Relaxed crystal structures

Au2O3 (Fdd2), relaxed in r2SCAN:
{"group": "Fdd2", "cell": {"a": 10.539, "b": 12.871, "c": 3.907}, "sites": [["Au", "16b", 0.1168, 0.2045, 0], ["O", "8a", 0, 0, 0.0648], ["O", "16b", 0.0188, 0.3321, 0.1348]]}

TlAsO2 (Cc), relaxed in r2SCAN:
{"group": "Cc", "cell": {"a": 12.972, "b": 5.343, "c": 4.775, "beta": 109.38}, "sites": [["Tl", "4a", 0, 0.2458, 0], ["As", "4a", 0.2271, 0.2919, 0.7368], ["O", "4a", 0.0917, 0.2144, 0.5759], ["O", "4a", 0.2211, 0.3848, 0.1014]]}

KAsO2 (Cc), relaxed in r2SCAN:
{"group": "Cc", "cell": {"a": 11.573, "b": 5.307, "c": 5.015, "beta": 112.06}, "sites": [["K", "4a", 0, 0.2468, 0], ["As", "4a", 0.2428, 0.2872, 0.7274], ["O", "4a", 0.0859, 0.2594, 0.5764], ["O", "4a", 0.2705, 0.401, 0.0918]]}

TlAsO2 (Pbcm), relaxed in r2SCAN:
{"group": "Pbcm", "cell": {"a": 7.387, "b": 7.592, "c": 5.385}, "sites": [["Tl", "4d", 0.1345, 0.0957, 0.25], ["As", "4d", 0.3796, 0.6259, 0.25], ["O", "4c", 0.7319, 0.25, 0], ["O", "4d", 0.2386, 0.4489, 0.25]]}
